Relaxed point defects in TiSi17N24 (Pm)

Each is one defect in a periodic cell, named by the atoms that it adds and removes. Nearby atoms may have rearranged, and its site needn't be the most stable one. Unless it was free, the lattice is the bulk crystal's, which may come from another functional.

One N vacancy (N71Si51Ti3, charge -1, atomic moments summing to 1.6 μB), loosely relaxed in r2SCAN:
125
Lattice="0 8.7553 0 -6.6108 0 11.4377 6.6739 0 11.474" pbc="T T T"
N 0.012 4.34 2.387
N 0.012 7.334 2.387
Ti 1.062 0.189 2.47
Ti 1.062 2.73 2.471
Ti 1.104 5.837 2.453
N -0.184 0.002 5.157
Si -1.158 1.459 5.163
N -0.184 2.916 5.157
Si -1.162 4.378 5.151
N -0.192 5.837 5.174
Si -1.163 7.296 5.151
Si 1.553 0 5.467
Si 1.553 2.918 5.467
Si 1.545 5.837 5.472
N 1.945 1.459 6.339
N 1.949 4.377 6.338
N 1.949 7.297 6.338
N -2.15 1.459 6.597
N -2.149 4.376 6.593
N -2.15 7.297 6.593
Si -2.654 2.919 7.408
Si -2.652 5.837 7.407
Si -2.654 8.754 7.407
N -4.378 -0.001 7.609
N -4.378 2.918 7.609
N -4.377 5.837 7.614
Si 2.741 1.459 7.881
Si 2.743 4.377 7.88
Si 2.742 7.297 7.88
N 2.262 -0.001 8.694
N 2.262 2.919 8.694
N 2.26 5.837 8.692
N -1.936 0 8.991
N -1.936 2.918 8.991
N -1.936 5.837 8.992
Si -5.076 0.001 9.201
Si -5.076 2.918 9.201
Si -5.074 5.837 9.207
Si -1.481 1.459 9.832
Si -1.485 4.377 9.834
Si -1.485 7.297 9.835
N -4.604 1.459 10.006
N 0.249 1.459 10.002
N -4.608 4.375 10.015
N 0.245 4.376 10
N -4.608 7.298 10.015
N 0.245 7.297 10
Si 1.193 2.919 10.06
Si 1.186 5.837 10.055
Si 1.193 8.754 10.06
N 4.461 1.459 10.441
N 4.459 4.378 10.445
N 4.459 7.296 10.445
Si 3.936 0.005 11.248
Si 3.936 2.913 11.247
Si 3.923 5.837 11.239
N -2.146 1.459 11.422
N -2.153 4.375 11.426
N 2.203 5.837 11.448
N -2.153 7.299 11.426
N 2.213 2.919 11.454
N 2.213 8.754 11.454
Si -3.881 1.459 11.595
Si -3.886 4.368 11.603
Si -3.886 7.305 11.603
N -4.36 0.009 12.369
N -4.36 2.909 12.369
N -4.351 5.837 12.36
N 4.571 0.008 12.845
Si -1.138 1.459 12.83
N 4.571 2.91 12.845
Si -1.14 4.377 12.833
Si -1.14 7.296 12.833
N -0.185 2.919 12.852
N -0.188 5.837 12.854
N 4.528 5.837 12.852
N -0.185 8.754 12.852
Si 1.539 0.002 13.054
Si 1.539 2.916 13.054
Si 1.537 5.837 13.05
Si 5.175 1.459 13.679
Si 5.008 4.374 13.673
Si 5.008 7.299 13.673
N 1.973 1.459 13.901
N 1.98 4.377 13.9
N 1.98 7.296 13.9
N -2.12 1.459 14.268
N -2.124 4.378 14.269
N -2.124 7.295 14.269
Si -2.612 0 15.096
Si -2.612 2.918 15.096
Si -2.61 5.837 15.102
N 4.439 1.459 15.287
N 4.399 4.383 15.296
N 4.399 7.291 15.296
N -4.293 0.006 15.382
N -4.293 2.912 15.383
N -4.293 5.837 15.394
Si 2.718 1.459 15.473
Si 2.687 4.378 15.492
Si 2.687 7.295 15.492
N 2.209 0.004 16.291
N 2.209 2.914 16.291
N 2.19 5.837 16.294
N -1.854 2.919 16.672
N -1.849 5.837 16.674
N -1.854 8.754 16.671
Si -1.437 1.459 17.512
Si -1.434 4.376 17.514
Si -1.434 7.297 17.514
Si 1.233 0.003 17.722
N 0.285 1.459 17.727
Si 1.233 2.915 17.722
N 0.288 4.375 17.728
Si 1.228 5.837 17.731
N 0.288 7.299 17.728
N -2.146 1.459 19.096
N -2.144 4.378 19.099
N -2.144 7.296 19.099
N -0.144 0 20.521
Si -1.104 1.459 20.489
N -0.144 2.918 20.521
Si -1.103 4.377 20.493
N -0.143 5.837 20.522
Si -1.104 7.296 20.493
